Relaxed point defects in BaCu10P4 (C2/m)

Each is one defect in a periodic cell, named by the atoms that it adds and removes. Nearby atoms may have rearranged, and its site needn't be the most stable one. Unless it was free, the lattice is the bulk crystal's, which may come from another functional.

One interstitial N atom (Ba6Cu60NP24), relaxed in PBEsol with the lattice free:
91
Lattice="0 11.3453 0 -11.6231 17.0179 0.0151 -12.2313 17.0179 9.5338" pbc="T T T"
P -2.198 5.669 0.052
P -8.842 15.112 0.08
P -8.842 18.917 0.08
P -8.787 22.687 0.08
Cu -1.346 11.342 0.442
Cu -1.263 3.654 0.506
Cu -1.263 7.685 0.506
Cu -3.88 7.476 0.666
Cu -6.439 11.342 0.654
Cu -3.89 11.342 0.673
Cu -6.478 15.125 0.655
Cu -3.88 15.207 0.666
Cu -6.478 18.903 0.655
Cu -10.963 18.924 1.132
Cu -10.963 26.45 1.132
Cu -10.805 22.687 1.209
Cu -5.133 9.443 1.856
Cu -5.133 13.241 1.857
Cu -5.154 17.014 1.901
Cu -13.944 26.551 2.135
Cu -13.944 30.168 2.135
Cu -14.058 22.687 2.242
P -11.609 17.014 2.262
P -11.577 20.804 2.342
P -11.577 24.57 2.342
Ba -8.468 13.237 2.715
Ba -8.499 17.014 2.703
Ba -8.468 20.791 2.715
P -5.995 11.342 2.986
P -6 15.122 2.988
P -6 18.907 2.988
Cu -15.393 24.603 3.284
Cu -15.408 28.36 3.312
Cu -15.393 32.117 3.284
Cu -11.241 18.897 3.648
Cu -11.241 26.477 3.648
Cu -11.235 22.687 3.684
Cu -13.06 28.36 4.022
Cu -13.065 20.816 4.077
Cu -13.065 24.558 4.077
Cu -16.901 26.461 4.416
P -14.459 26.464 4.38
Cu -16.901 30.258 4.416
P -14.459 30.255 4.38
Cu -16.897 34.032 4.419
P -14.484 22.687 4.467
Cu -6.989 11.342 5.115
P -9.437 15.119 5.122
Cu -7.021 15.118 5.093
P -9.437 18.91 5.122
Cu -7.021 18.911 5.093
P -9.41 22.687 5.137
Cu -10.837 17.014 5.393
Cu -10.817 20.792 5.404
Cu -10.817 24.582 5.404
Cu -12.639 18.891 5.828
Cu -12.639 26.483 5.828
Cu -12.626 22.687 5.883
Cu -8.549 17.014 6.223
Cu -8.508 13.234 6.25
Cu -8.508 20.795 6.25
P -17.96 34.032 6.475
P -17.902 26.46 6.56
P -17.902 30.259 6.56
Ba -15.382 24.585 6.846
Ba -15.379 28.36 6.817
Ba -15.382 32.134 6.846
P -12.209 20.759 7.195
P -12.209 24.615 7.195
P -12.235 28.36 7.198
Cu -10.01 15.145 7.368
Cu -10.01 18.884 7.368
Cu -9.965 22.687 7.384
Cu -18.808 32.151 7.629
Cu -18.808 35.914 7.629
Cu -18.733 28.36 7.66
Cu -12.872 18.879 8.362
Cu -12.521 22.687 8.411
Cu -12.872 26.495 8.362
N -15.71 22.687 8.579
Cu -17.372 26.444 8.881
Cu -19.899 30.25 8.894
Cu -17.372 30.275 8.881
Cu -20.014 34.032 8.866
Cu -17.568 34.032 8.89
Cu -19.899 37.815 8.894
Cu -22.457 37.798 9.034
Cu -22.457 41.612 9.034
Cu -22.547 34.032 9.067
P -15.032 26.433 9.419
P -15.032 30.286 9.419
